Relaxed surfaces of TcGeO4 (P21/c)

Miller indices refer to the conventional cell with roughly a = 5.9 Å, b = 4.5 Å, c = 5.4 Å, beta = 123.2°. A slab's termination, or an adsorbate's site, needn't be the most stable one. Unless it was free, the lattice is the bulk crystal's, which may come from another functional.

A (100) slab (8 Ge, 32 O and 8 Tc atoms), relaxed in r2SCAN with the first 28 atoms held:
48
Lattice="4.5377 0 0 0 5.3854 0 0 0 33.7705" pbc="T T F"
O 1.352 0.821 11.519
O 0.917 3.514 11.519
Ge 2.269 2.331 12.231
Ge 0 5.024 12.231
O 3.62 1.148 12.943
O 3.186 3.841 12.943
O 1.456 2.39 13.912
O 0.813 5.083 13.912
Tc 0 1.313 14.736
Tc 2.269 4.005 14.736
O 3.082 0.235 15.56
O 3.724 2.928 15.56
O 0.917 1.477 16.529
O 1.352 4.17 16.529
Ge 2.269 0.295 17.241
Ge 0 2.987 17.241
O 3.186 1.804 17.953
O 3.62 4.497 17.953
O 1.456 0.354 18.923
O 0.813 3.047 18.923
Tc 2.269 1.969 19.747
Tc 0 4.662 19.747
O 3.724 0.891 20.57
O 3.082 3.584 20.57
O 1.352 2.134 21.54
O 0.917 4.826 21.54
Ge 0 0.951 22.252
Ge 2.269 3.644 22.252
Ge 4.488 1.616 7.2
Ge 2.319 4.308 7.2
O 3.138 0.526 7.901
O 3.669 3.219 7.901
O 0.835 1.75 8.899
O 1.434 4.443 8.899
Tc 2.259 0.652 9.728
Tc 0.009 3.344 9.728
O 3.082 2.271 10.548
O 3.725 4.963 10.548
O 3.656 2.458 22.97
O 3.15 5.15 22.97
O 0.908 1.016 23.905
O 1.36 3.708 23.905
Tc 0.032 2.554 24.87
Tc 2.236 5.247 24.87
O 3.236 1.324 25.332
O 3.571 4.016 25.332
O 0.986 2.368 26.22
O 1.283 5.06 26.22

A (100) slab (16 Ge, 64 O and 16 Tc atoms), relaxed in r2SCAN:
96
Lattice="7.0422 0 0 1.1944 6.9402 0 0 0 34.4825" pbc="T T F"
Ge 1.226 1.273 7.232
Ge 4.837 1.133 7.257
O 6.576 1.641 7.922
O 1.943 2.828 8.101
O 6.269 6.451 8.077
O 3.981 4.971 8.195
O 1.894 0.49 8.89
O 4.32 1.898 8.98
O 1.458 5.367 9.118
O 6.194 3.989 9.249
Tc 3.21 5.578 9.535
Tc 6.719 5.636 9.643
Tc 2.545 2.196 9.708
Tc 6.087 2.193 9.805
O 4.921 6.072 10.488
O 6.154 0.354 10.567
O 0.842 2.505 10.615
O 3.249 3.857 10.555
O 3.264 1.591 11.499
O 7.363 5.032 11.538
O 2.699 6.422 11.47
O 5.624 2.92 11.594
Ge 3.828 3.253 12.246
Ge 4.421 6.697 12.186
Ge 7.989 6.683 12.217
Ge 7.369 3.256 12.271
O 4.98 0.046 12.923
O 0.301 1.434 12.948
O 4.412 4.913 12.929
O 2.069 3.521 12.956
O 2.763 0.424 13.887
O 4.394 2.66 13.924
O 6.885 3.894 13.943
O 1.488 6.12 13.914
Tc 1.009 0.842 14.731
Tc 4.521 0.84 14.712
Tc 5.116 4.322 14.742
Tc 1.603 4.321 14.76
O 6.282 1.263 15.547
O 1.718 2.507 15.561
O 3.361 4.745 15.57
O 5.835 5.98 15.557
O 1.722 0.249 16.533
O 4.058 1.647 16.521
O 5.831 3.725 16.53
O 1.137 5.124 16.542
Ge 2.293 1.919 17.238
Ge 5.801 1.918 17.226
Ge 6.394 5.403 17.245
Ge 2.886 5.404 17.257
O 0.508 2.198 17.941
O 5.771 0.132 17.95
O 2.856 3.597 17.953
O 4.629 5.675 17.962
O 2.852 1.342 18.927
O 5.326 2.577 18.913
O 6.968 4.814 18.923
O 2.405 6.058 18.937
Tc 3.571 2.999 19.741
Tc 7.084 3 19.724
Tc 4.166 6.481 19.772
Tc 7.678 6.48 19.752
O 1.801 3.428 20.54
O 7.198 1.202 20.569
O 4.293 4.662 20.56
O 5.924 6.897 20.596
O 6.618 3.801 21.527
O 1.344 5.888 21.535
O 2.512 0.336 21.56
O 4.275 2.408 21.555
Ge 1.317 4.065 22.212
Ge 4.859 4.068 22.237
Ge 0.698 0.639 22.267
Ge 4.266 0.625 22.297
O 1.324 2.29 22.945
O 3.063 4.401 22.889
O 5.988 0.899 23.013
O 5.422 5.731 22.984
O 1.339 0.028 23.917
O 5.438 3.465 23.928
O 7.845 4.817 23.868
O 3.766 1.25 23.995
Tc 2.6 5.128 24.678
Tc 1.967 1.686 24.84
Tc 6.142 5.126 24.775
Tc 5.477 1.744 24.949
O 2.492 3.333 25.234
O 7.228 1.954 25.365
O 4.367 5.423 25.503
O 6.792 6.831 25.593
O 4.706 2.352 26.289
O 2.419 0.87 26.406
O 6.744 4.494 26.382
O 2.111 5.681 26.561
Ge 3.85 6.189 27.227
Ge 7.46 6.048 27.252

A (101) slab (16 Ge, 64 O and 16 Tc atoms), relaxed in r2SCAN:
96
Lattice="4.5377 0 0 0 20.1391 0 0 0 26.7666" pbc="T T F"
O 4.379 0.17 7.056
O 4.379 10.239 7.055
O 1.455 6.783 8.544
O 1.454 16.852 8.544
Ge 2.217 5.095 8.61
Ge 2.217 15.165 8.61
Tc 0.023 0.146 8.695
O 0.87 1.898 8.73
Tc 0.023 10.215 8.694
O 0.87 11.968 8.73
O 3.643 8.592 8.938
O 3.643 18.661 8.938
O 0.91 4.368 9.873
Tc 2.356 7.726 9.912
O 1.421 9.563 9.884
O 0.91 14.438 9.873
Tc 2.355 17.796 9.912
O 1.421 19.632 9.884
O 3.524 1.117 10.046
O 3.525 11.186 10.046
O 3.177 5.976 10.122
O 3.176 16.045 10.122
Ge 0.235 2.659 10.176
Ge 0.235 12.728 10.176
O 0.876 7.217 11.264
O 0.876 17.287 11.264
Ge 2.34 0.308 11.368
O 1.382 1.972 11.378
O 3.717 3.589 11.363
Tc 0.045 5.435 11.355
Ge 2.34 10.378 11.368
O 1.382 12.042 11.378
O 3.717 13.658 11.363
Tc 0.045 15.504 11.355
O 3.241 8.79 11.514
O 3.241 18.86 11.514
O 1.514 4.848 12.624
O 1.011 9.74 12.581
O 1.514 14.918 12.624
O 1.011 19.809 12.581
O 3.221 1.255 12.736
Ge 0.041 8.088 12.699
O 3.221 11.324 12.736
Ge 0.041 18.157 12.699
Tc 2.373 3.068 12.754
O 3.668 6.441 12.85
Tc 2.372 13.137 12.754
O 3.667 16.511 12.85
O 1.399 7.418 13.917
O 1.398 17.488 13.917
Tc 0.104 0.722 14.012
O 0.952 2.535 14.031
Tc 0.104 10.791 14.012
O 0.952 12.604 14.031
Ge 2.31 5.771 14.067
O 3.783 9.011 14.142
Ge 2.309 15.841 14.067
O 3.783 19.08 14.143
O 3.28 4.12 14.186
O 3.28 14.189 14.186
O 0.973 5.069 15.253
O 0.972 15.139 15.252
O 1.448 0.201 15.403
O 3.651 1.817 15.389
Ge 0.071 3.482 15.399
Tc 2.314 8.425 15.411
O 1.448 10.27 15.403
O 3.651 11.887 15.389
Ge 0.071 13.551 15.398
Tc 2.314 18.494 15.412
O 3.145 6.642 15.502
O 3.145 16.712 15.503
Ge 2.504 1.131 16.59
O 0.908 7.883 16.645
Ge 2.504 11.2 16.59
O 0.907 17.953 16.644
O 1.256 2.673 16.721
O 1.255 12.743 16.721
O 3.69 4.296 16.883
Tc 0.087 6.133 16.855
O 3.179 9.491 16.893
O 3.689 14.366 16.883
Tc 0.086 16.202 16.855
O 3.179 19.561 16.893
O 1.374 5.267 17.829
O 1.374 15.337 17.828
O 3.139 1.891 18.037
O 3.139 11.961 18.037
Tc 2.292 3.644 18.072
Tc 2.292 13.713 18.072
O 3.724 7.077 18.223
Ge 4.486 8.764 18.157
O 3.723 17.146 18.223
Ge 4.486 18.834 18.156
O 2.11 3.62 19.711
O 2.111 13.69 19.711

A (111) slab (20 Ge, 80 O and 20 Tc atoms), relaxed in r2SCAN:
120
Lattice="7.0422 0 0 -0.7257 15.0707 0 0 0 29.4481" pbc="T T F"
O 6.093 12.693 7.164
O 1.776 12.717 7.399
O 5.012 10.695 8.542
Tc 5.603 12.47 8.739
O 3.925 13.043 8.771
Tc 2.099 12.389 8.973
O 0.345 11.544 9.33
O 4.16 0.678 9.5
O 3.917 8.314 9.602
O 2.542 10.62 9.595
O 6.287 13.959 9.562
Ge 4.878 2.327 9.912
Ge 1.305 2.468 10.09
Ge 4.472 9.985 10.129
Ge 0.87 10.084 10.294
O 6.593 1.665 10.361
O 6.262 9.26 10.409
O 2.403 5.788 10.737
O 2.057 13.262 10.701
O 1.379 8.36 10.764
O 5.019 11.66 10.788
O 1.761 0.755 10.861
Tc 3.558 0.027 11.175
Tc 3.165 7.51 11.154
Tc -0.718 14.979 11.216
Tc -0.353 7.522 11.301
O 4.94 6.598 11.516
O 4.56 14.18 11.635
O 4.214 1.778 11.733
O 1.364 3.337 11.798
O 3.834 9.358 11.793
O 0.985 10.896 11.892
O 0.052 5.686 11.974
O -0.243 13.247 12.145
Ge 1.936 5.097 12.34
Ge 5.023 12.568 12.412
Ge 1.519 12.678 12.494
Ge 5.404 5.155 12.571
O 3.726 4.386 12.66
O 3.255 11.932 12.81
O 6.944 0.794 13.039
O 2.431 6.802 13.023
O 6.578 8.323 13.03
O 2.085 14.336 13.009
O 5.904 3.465 13.081
O 5.515 10.977 13.312
Tc 0.626 2.587 13.523
Tc 4.147 2.563 13.496
Tc 3.742 10.137 13.595
Tc 0.25 10.157 13.576
O 2.38 1.742 13.886
O 1.989 9.271 13.906
O 1.337 4.397 13.992
O 0.93 11.903 14.114
O 5.437 5.965 14.179
O 5.064 13.449 14.182
O 4.59 0.798 14.36
O 4.258 8.328 14.376
Ge 2.838 0.121 14.722
Ge 6.359 0.121 14.722
Ge 2.475 7.656 14.722
Ge 5.996 7.656 14.722
O 0.692 6.984 15.069
O 0.36 14.514 15.084
O 6.929 1.864 15.262
O 4.02 3.41 15.331
O 6.556 9.347 15.265
O 2.961 6.041 15.538
O 3.613 10.916 15.452
O 2.57 13.57 15.558
Tc 1.208 5.176 15.85
Tc 4.7 5.155 15.868
Tc 0.803 12.75 15.948
Tc 4.324 12.725 15.921
O 6.478 4.335 16.132
O 2.865 0.976 16.436
O 5.414 6.99 16.414
O 2.519 8.511 16.421
O 6.088 11.848 16.363
O 5.048 14.519 16.405
O 1.695 3.38 16.634
O 1.224 10.927 16.785
Ge -0.453 10.158 16.873
Ge 3.431 2.634 16.95
Ge -0.073 2.745 17.033
Ge 3.015 10.216 17.104
O 5.193 2.066 17.299
O 4.899 9.627 17.47
O 3.965 4.417 17.553
O 3.586 11.975 17.647
O 1.116 5.954 17.651
O 0.736 13.534 17.711
O 0.39 1.133 17.81
O 0.01 8.715 17.928
Tc 5.303 7.791 18.143
Tc 5.668 0.334 18.228
Tc 2.118 0.215 18.27
Tc 1.785 7.802 18.29
O 3.189 14.558 18.583
O 2.893 2.05 18.743
O -0.07 3.653 18.656
O 3.571 6.953 18.681
O 2.547 9.525 18.708
O 5.731 6.053 19.035
O 5.399 13.648 19.083
Ge 4.08 5.229 19.15
Ge 0.478 5.327 19.316
Ge 3.644 12.845 19.355
Ge 0.072 12.985 19.532
O 2.408 4.693 19.849
O 1.033 6.999 19.843
O 5.705 1.354 19.882
O 0.79 14.635 19.944
O 4.605 3.769 20.115
Tc 2.851 2.923 20.471
O 1.025 2.27 20.673
Tc 6.389 2.843 20.705
O -0.063 4.618 20.903
O 3.174 2.593 22.044
O 5.899 2.619 22.28

A (23-1) slab (32 Ge, 128 O and 32 Tc atoms), relaxed in r2SCAN:
192
Lattice="11.0788 0 0 -3.7729 16.3517 0 0 0 26.9588" pbc="T T F"
O 9.742 1.545 7.309
O 2.316 9.721 7.309
O 2.956 0.186 7.601
O 6.609 8.362 7.601
O 5.729 0.611 8.584
O 1.272 3.305 8.634
O -1.697 8.787 8.584
O 4.925 11.481 8.634
Ge -0.054 4.705 8.675
Ge 5.388 4.973 8.672
Ge 3.599 12.881 8.675
Ge -2.038 13.149 8.672
Tc 3.885 0.794 8.821
Tc 9.379 0.903 8.771
O 7.736 5.017 8.755
O 3.101 7.542 8.797
Tc 7.538 8.97 8.821
Tc 1.953 9.079 8.771
O 0.31 13.193 8.756
O 6.754 15.717 8.797
O 3.579 4.883 9.096
O 7.232 13.059 9.096
O 7.954 2.228 9.164
O 0.528 10.404 9.164
O 0.609 7.949 9.845
O 4.262 16.125 9.845
O 3.712 2.291 9.948
O 5.494 6.5 9.877
O 7.365 10.467 9.948
O -1.932 14.676 9.877
Tc 7.937 3.819 10
Tc 2.392 3.856 9.973
O 9.981 3.862 9.979
Tc 0.511 11.995 10.001
O 2.555 12.038 9.979
Tc 6.045 12.032 9.973
O 1.144 5.335 10.123
O 4.797 13.511 10.123
O 10.574 1.294 10.214
O 5.915 3.78 10.16
Ge 4.15 7.746 10.216
O 7.992 7.708 10.174
Ge -1.201 8.082 10.197
O 3.148 9.47 10.214
O -1.511 11.956 10.16
Ge -3.276 15.921 10.216
O 0.566 15.884 10.174
Ge 2.452 16.257 10.197
O 6.111 1.335 11.286
O -1.315 9.511 11.286
O 1.816 0.222 11.368
O 1.222 2.929 11.373
Tc 1.166 6.775 11.428
O 3.186 6.841 11.429
Tc 6.72 6.811 11.441
O 5.469 8.398 11.368
O 4.875 11.105 11.373
Tc -0.705 14.986 11.441
Tc 4.818 14.951 11.428
O 6.839 15.016 11.429
Ge 10.43 2.797 11.458
Ge 4.912 2.854 11.452
O 7.965 5.27 11.477
O -0.841 6.77 11.472
Ge -2.514 11.03 11.453
Ge 3.004 10.973 11.458
O 0.539 13.446 11.477
O 2.812 14.946 11.472
O 8.614 2.666 11.651
O 3.663 4.186 11.684
O 1.188 10.842 11.651
O 7.316 12.362 11.684
O 3.846 1.707 12.605
O -0.686 4.333 12.602
O 7.499 9.883 12.605
O 2.967 12.509 12.602
O 5.497 5.901 12.74
O -1.929 14.077 12.74
O 8.633 0.117 12.778
Tc 1.82 1.665 12.762
Tc 7.403 1.691 12.822
O 6.099 3.212 12.837
Ge 9.154 5.749 12.824
O 1.207 8.293 12.778
Tc 5.473 9.841 12.762
Tc -0.023 9.867 12.822
O -1.327 11.388 12.837
Ge 1.728 13.924 12.824
O -0.189 1.594 12.874
O 1.77 5.606 12.912
Ge 3.633 5.683 12.865
O 7.999 7.239 12.949
O 3.464 9.77 12.874
O 5.423 13.782 12.912
Ge 7.286 13.859 12.866
O 0.573 15.414 12.949
O 6.165 0.718 14.047
O 3.589 7.261 14.009
O -1.261 8.894 14.047
O 7.242 15.437 14.009
Ge 4.302 0.641 14.093
Ge 9.86 0.575 14.135
O 1.837 3.112 14.122
Tc 0.533 4.633 14.137
O 8.124 4.73 14.085
Ge 2.434 8.751 14.135
Ge 7.955 8.817 14.093
O 5.489 11.288 14.122
Tc 4.186 12.809 14.137
O 0.699 12.906 14.085
O 2.439 0.423 14.219
Tc 6.115 4.659 14.197
O -0.697 6.206 14.181
O 6.091 8.598 14.219
Tc -1.311 12.835 14.197
O 2.956 14.382 14.181
O 8.621 1.991 14.357
O 4.089 4.617 14.353
O 1.195 10.167 14.357
O 7.742 12.793 14.354
O 4.273 2.138 15.275
O -0.679 3.658 15.308
O 7.926 10.314 15.275
O 2.974 11.833 15.308
O -0.029 1.053 15.482
Ge 3.023 3.47 15.506
Ge 8.585 3.527 15.5
Tc -0.656 7.724 15.53
O 1.35 7.73 15.487
Tc 4.868 7.689 15.518
O 8.403 7.659 15.53
O 3.624 9.229 15.482
Ge 6.676 11.646 15.506
Ge 1.159 11.703 15.5
O 0.977 15.835 15.53
Tc -2.558 15.865 15.517
Tc 2.997 15.9 15.531
O 5.003 15.906 15.487
O 6.713 3.395 15.586
O 6.119 6.102 15.591
O -0.713 11.571 15.586
O -1.307 14.277 15.591
O 1.825 4.988 15.673
O 5.478 13.164 15.673
O 8.44 5.03 16.745
Ge 7.438 6.754 16.742
O 1.014 13.206 16.745
Ge 0.012 14.93 16.742
O 6.791 0.989 16.836
O 2.021 2.544 16.799
Ge 1.71 6.418 16.762
O 3.597 6.792 16.785
O -0.634 9.164 16.836
O 5.673 10.719 16.799
Ge 5.363 14.594 16.762
O 7.25 14.968 16.785
Tc -0.001 2.505 16.958
Tc 5.543 2.468 16.986
O 9.033 2.462 16.979
O 4.224 4.032 17.011
Tc -1.883 10.644 16.986
O 1.607 10.638 16.979
Tc 3.652 10.68 16.958
O 7.877 12.208 17.011
O -0.1 6.55 17.114
O 6.095 7.999 17.082
O 3.553 14.726 17.114
O -1.331 16.175 17.082
O -0.018 4.096 17.795
O 3.635 12.272 17.795
O 4.356 1.441 17.863
O 8.009 9.616 17.863
Tc 4.05 5.529 18.138
Tc 7.703 13.705 18.138
O 0.2 1.307 18.203
Tc 9.636 5.421 18.188
O 8.487 6.958 18.162
O 3.853 9.483 18.203
Tc 2.21 13.597 18.188
O 1.062 15.134 18.162
Ge 2.547 1.351 18.287
Ge 7.989 1.619 18.284
O 6.663 3.019 18.325
Ge 6.2 9.527 18.287
Ge 0.563 9.794 18.284
O -0.763 11.195 18.325
O 2.206 5.713 18.375
O 5.859 13.888 18.375
O 4.979 6.138 19.358
O -2.447 14.313 19.358
O 9.272 4.778 19.65
O 1.847 12.954 19.65
